Relaxed crystal structures

HfAsH (P-6m2), relaxed in r2SCAN+rVV10:
{"group": "P-6m2", "cell": {"a": 3.588, "c": 3.595}, "sites": [["Hf", "1a", 0, 0, 0], ["As", "1d", "1/3", "2/3", 0.5], ["H", "1e", "2/3", "1/3", 0]]}

LaAgZnAs2 (P2/m), relaxed in r2SCAN+rVV10:
{"group": "P2/m", "cell": {"a": 7.499, "b": 4.289, "c": 6.961, "beta": 90.11}, "sites": [["La", "1a", 0, 0, 0], ["La", "1e", 0.5, 0.5, 0], ["Ag", "2m", 0.3414, 0, 0.3618], ["Zn", "2n", 0.1673, 0.5, 0.628], ["As", "2m", 0.3239, 0, 0.7521], ["As", "2n", 0.1568, 0.5, 0.2603]]}
